Relaxed structures: Fm-3m BaO(100) on P42/nmc HfO2(100)

6 cells of BaO(100) on 5 of HfO2(100), with [01-3] along [02-1]; the film is strained by +2.2% and −1.6% in the plane and +0.1% along its normal. The learned potential PET-MAD placed the film on the substrate, for up to three pairs of terminations. DFT then relaxed up to 6 Å on each side of the interface, with the rest of the substrate held and the rest of the film rigid, and the same atoms of each slab alone.

The interface (42 Ba, 55 Hf and 152 O atoms), relaxed in r2SCAN+rVV10:
249
Lattice="-7.1284 5.1523 0 -3.5642 -10.3046 0 0 0 50.4" pbc="T T F"
O -8.911 -4.242 6.514
O -5.346 -4.242 6.514
O -1.782 -4.242 6.514
O -5.346 0.911 6.514
O -1.782 0.911 6.514
O -5.348 -6.962 6.579
O -8.912 -1.81 6.579
O -5.348 -1.81 6.579
O -1.783 -1.81 6.579
O -5.348 3.343 6.579
Hf -3.565 -8.258 6.854
Hf -7.129 -3.106 6.854
Hf -3.565 -3.106 6.854
Hf -7.129 2.046 6.854
Hf -3.565 2.046 6.854
Hf -8.91 -5.628 8.118
Hf -5.346 -5.628 8.118
Hf -8.91 -0.476 8.118
Hf -5.346 -0.476 8.118
Hf -1.782 -0.476 8.118
O -3.563 -9.611 8.366
O -7.129 -6.992 8.413
O -3.565 -6.992 8.413
O -7.127 -4.459 8.366
O -3.563 -4.459 8.366
O -7.129 -1.839 8.413
O -3.565 -1.839 8.413
O -7.127 0.693 8.366
O -3.563 0.693 8.366
O -7.129 3.313 8.413
O -8.912 -6.169 10.179
O -5.348 -6.169 10.179
O -8.912 -1.017 10.179
O -5.348 -1.017 10.179
O -1.784 -1.017 10.179
O -5.346 -8.737 10.335
Hf -3.562 -7.782 10.345
O -8.91 -3.585 10.335
O -5.346 -3.585 10.335
O -1.782 -3.585 10.335
Hf -7.126 -2.63 10.345
Hf -3.562 -2.63 10.345
O -5.346 1.568 10.335
Hf -7.126 2.523 10.345
Hf -3.562 2.522 10.345
O -3.564 -9.266 12.018
O -7.128 -6.69 12.018
O -3.564 -6.69 12.018
Hf -8.911 -5.152 12.018
Hf -5.346 -5.152 12.018
Hf -1.782 -5.152 12.018
O -7.128 -4.114 12.018
O -3.564 -4.114 12.018
O -7.128 -1.538 12.018
O -3.564 -1.538 12.018
Hf -5.346 0 12.018
Hf -1.782 0 12.018
O -7.128 1.038 12.018
O -3.564 1.038 12.018
O -7.128 3.614 12.018
O -5.346 -8.767 13.8
Hf -3.564 -7.729 13.8
O -8.911 -6.191 13.8
O -5.346 -6.191 13.8
O -8.911 -3.615 13.8
O -5.346 -3.615 13.8
O -1.782 -3.615 13.8
Hf -7.129 -2.576 13.8
Hf -3.564 -2.576 13.8
O -8.911 -1.038 13.8
O -5.346 -1.038 13.8
O -1.782 -1.038 13.8
O -5.346 1.538 13.8
Hf -7.128 2.576 13.8
Hf -3.564 2.576 13.8
O -3.564 -9.266 15.582
O -7.128 -6.69 15.582
O -3.564 -6.69 15.582
Hf -8.911 -5.152 15.582
Hf -5.346 -5.152 15.582
Hf -1.782 -5.152 15.582
O -7.128 -4.114 15.582
O -3.564 -4.114 15.582
O -7.128 -1.538 15.582
O -3.564 -1.538 15.582
Hf -5.346 0 15.582
Hf -1.782 0 15.582
O -7.128 1.038 15.582
O -3.564 1.038 15.582
O -7.128 3.614 15.582
O -5.346 -8.767 17.365
Hf -3.564 -7.729 17.365
O -8.911 -6.191 17.365
O -5.346 -6.191 17.365
O -8.911 -3.615 17.365
O -5.346 -3.615 17.365
O -1.782 -3.615 17.365
Hf -7.129 -2.576 17.365
Hf -3.564 -2.576 17.365
O -8.911 -1.038 17.365
O -5.346 -1.038 17.365
O -1.782 -1.038 17.365
O -5.346 1.538 17.365
Hf -7.128 2.576 17.365
Hf -3.564 2.576 17.365
O -3.564 -9.266 19.147
O -7.128 -6.69 19.147
O -3.564 -6.69 19.147
Hf -8.911 -5.152 19.147
Hf -5.346 -5.152 19.147
Hf -1.782 -5.152 19.147
O -7.128 -4.114 19.147
O -3.564 -4.114 19.147
O -7.128 -1.538 19.147
O -3.564 -1.538 19.147
Hf -5.346 0 19.147
Hf -1.782 0 19.147
O -7.128 1.038 19.147
O -3.564 1.038 19.147
O -7.128 3.614 19.147
O -5.349 -3.572 20.808
O -1.766 -3.58 20.808
Hf -3.55 -2.649 20.802
O -5.329 -8.72 20.898
Hf -3.561 -7.733 20.881
Hf -7.116 -2.605 20.898
O -5.409 -1.021 20.932
O -1.754 -0.977 20.939
Hf -3.561 2.533 20.897
Hf -7.147 2.569 20.883
O -8.903 -6.2 20.952
O -5.323 -6.162 20.962
O -8.925 -3.625 20.985
O -8.92 -1.024 20.969
O -5.358 1.536 20.985
O -3.547 -4.249 22.616
O -3.543 -1.617 22.58
O -7.048 -4.247 22.73
O -7.262 3.475 22.727
O -7.085 -6.775 22.76
O -3.551 -6.828 22.769
Hf -8.865 -5.322 22.84
O -7.119 -1.636 22.766
Hf -5.339 -0.167 22.822
O -7.205 0.863 22.82
O -3.537 0.917 22.75
O -3.575 -9.447 22.897
Hf -5.321 -5.443 22.92
Hf -1.794 -0.247 22.945
Hf -8.923 -0.319 22.953
Hf -3.575 -2.842 24.115
Hf -7.101 -2.829 24.443
Hf -7.222 2.26 24.402
Hf -3.606 2.357 24.433
O -5.468 3.658 24.418
Hf -3.565 -8.075 24.476
O -5.259 -3.986 24.544
O -5.177 -1.448 24.493
O -5.348 1.174 24.516
O -5.279 -6.626 24.621
O -8.767 -4.074 24.593
O -8.901 -1.554 24.591
O -1.915 -1.543 24.591
O -1.938 -4.054 24.657
O -1.861 1.16 24.689
O -3.326 -8.304 26.508
O -7.327 -7.495 26.469
O -6.866 -2.614 26.468
O -7.094 2.285 26.457
Ba -9.371 -5.815 26.663
Ba -5.869 -5.098 26.733
Ba -5.486 -0.063 26.686
Ba -8.981 -1.271 27.124
Ba -2.376 -2.786 27.328
Ba -1.966 1.415 27.401
O -3.743 -4.836 27.74
O -3.378 -0.649 27.792
Ba -5.806 -2.163 29.919
O -8.35 -1.315 30.014
O -4.993 -8.134 30.091
Ba -7.68 -7.301 30.116
Ba -4.088 -5.523 30.12
O -6.813 -4.734 30.127
O -6.644 3.955 30.118
Ba -9.411 -3.835 30.151
Ba -2.393 -0.464 30.218
Ba -7.567 1.296 30.204
O -2.972 -2.982 30.291
O -5.113 0.475 30.316
Ba -4.957 -8.153 32.852
O -7.63 -7.294 32.852
O -4.066 -5.577 32.852
Ba -6.739 -4.718 32.852
O -9.412 -3.859 32.852
Ba -3.175 -3.001 32.852
O -5.848 -2.142 32.852
Ba -8.521 -1.283 32.852
O -2.284 -0.425 32.852
Ba -4.957 0.434 32.852
O -7.63 1.293 32.852
Ba -6.739 3.869 32.852
O -4.957 -8.153 35.611
Ba -7.63 -7.294 35.611
Ba -4.066 -5.577 35.611
O -6.739 -4.718 35.611
Ba -9.412 -3.859 35.611
O -3.175 -3.001 35.611
Ba -5.848 -2.142 35.611
O -8.521 -1.283 35.611
Ba -2.284 -0.425 35.611
O -4.957 0.434 35.611
Ba -7.63 1.293 35.611
O -6.739 3.869 35.611
Ba -4.957 -8.153 38.371
O -7.63 -7.294 38.371
O -4.066 -5.577 38.371
Ba -6.739 -4.718 38.371
O -9.412 -3.859 38.371
Ba -3.175 -3.001 38.371
O -5.848 -2.142 38.371
Ba -8.521 -1.283 38.371
O -2.284 -0.425 38.371
Ba -4.957 0.434 38.371
O -7.63 1.293 38.371
Ba -6.739 3.869 38.371
Ba -7.628 -7.293 41.145
Ba -4.064 -5.576 41.145
Ba -9.41 -3.858 41.145
Ba -5.846 -2.141 41.145
Ba -2.281 -0.423 41.145
Ba -7.628 1.294 41.145
O -4.974 -8.149 41.206
O -6.756 -4.714 41.206
O -3.192 -2.996 41.206
O -8.538 -1.279 41.206
O -4.974 0.438 41.206
O -6.756 3.873 41.206
O -7.636 -7.305 43.733
O -4.072 -5.587 43.733
O -9.418 -3.87 43.733
O -5.854 -2.152 43.733
O -2.289 -0.435 43.733
O -7.636 1.283 43.733
Ba -4.959 -8.156 43.869
Ba -6.741 -4.722 43.869
Ba -3.177 -3.004 43.869
Ba -8.523 -1.287 43.869
Ba -4.959 0.431 43.869
Ba -6.741 3.866 43.869

The strained slab of Fm-3m BaO(100) alone (42 Ba and 42 O atoms), relaxed in r2SCAN+rVV10:
84
Lattice="-7.1284 5.1523 0 -3.5642 -10.3046 0 0 0 30.24" pbc="T T F"
Ba -4.958 -8.144 6.871
Ba -6.741 -4.708 6.871
Ba -3.18 -2.987 6.871
Ba -8.528 -1.273 6.872
Ba -4.964 0.445 6.872
Ba -6.741 3.878 6.87
O -7.65 -7.271 7.005
O -4.084 -5.554 7.005
O -9.434 -3.835 7.005
O -5.863 -2.122 7.005
O -2.3 -0.404 7.006
O -7.644 1.314 7.005
O -4.957 -8.139 9.514
O -6.739 -4.705 9.512
O -3.174 -2.987 9.515
O -8.521 -1.27 9.514
O -4.957 0.447 9.514
O -6.737 3.882 9.515
Ba -7.631 -7.282 9.593
Ba -4.068 -5.564 9.594
Ba -9.414 -3.849 9.594
Ba -5.851 -2.13 9.594
Ba -2.286 -0.412 9.593
Ba -7.632 1.306 9.594
Ba -4.949 -8.141 12.366
O -7.622 -7.282 12.366
O -4.058 -5.564 12.366
Ba -6.731 -4.706 12.366
O -9.404 -3.847 12.366
Ba -3.167 -2.988 12.366
O -5.84 -2.13 12.366
Ba -8.513 -1.271 12.366
O -2.276 -0.412 12.366
Ba -4.949 0.446 12.366
O -7.622 1.305 12.366
Ba -6.731 3.881 12.366
O -4.949 -8.141 15.126
Ba -7.622 -7.282 15.126
Ba -4.058 -5.564 15.126
O -6.731 -4.706 15.126
Ba -9.404 -3.847 15.126
O -3.167 -2.988 15.126
Ba -5.84 -2.13 15.126
O -8.513 -1.271 15.126
Ba -2.276 -0.412 15.126
O -4.949 0.446 15.126
Ba -7.622 1.305 15.126
O -6.731 3.881 15.126
Ba -4.949 -8.141 17.885
O -7.622 -7.282 17.885
O -4.058 -5.564 17.885
Ba -6.731 -4.706 17.885
O -9.404 -3.847 17.885
Ba -3.167 -2.988 17.885
O -5.84 -2.13 17.885
Ba -8.513 -1.271 17.885
O -2.276 -0.412 17.885
Ba -4.949 0.446 17.885
O -7.622 1.305 17.885
Ba -6.731 3.881 17.885
O -4.965 -8.136 20.72
Ba -7.62 -7.281 20.66
Ba -4.055 -5.563 20.66
O -6.748 -4.702 20.72
Ba -9.402 -3.846 20.66
O -3.183 -2.984 20.72
Ba -5.838 -2.128 20.66
O -8.53 -1.267 20.72
Ba -2.273 -0.411 20.66
O -4.965 0.451 20.72
Ba -7.62 1.307 20.66
O -6.748 3.886 20.72
O -7.628 -7.292 23.247
O -4.064 -5.575 23.247
O -9.41 -3.857 23.247
O -5.846 -2.14 23.247
O -2.281 -0.422 23.247
O -7.628 1.295 23.247
Ba -4.951 -8.144 23.383
Ba -6.733 -4.709 23.383
Ba -3.169 -2.992 23.383
Ba -8.515 -1.275 23.383
Ba -4.951 0.443 23.383
Ba -6.733 3.878 23.383
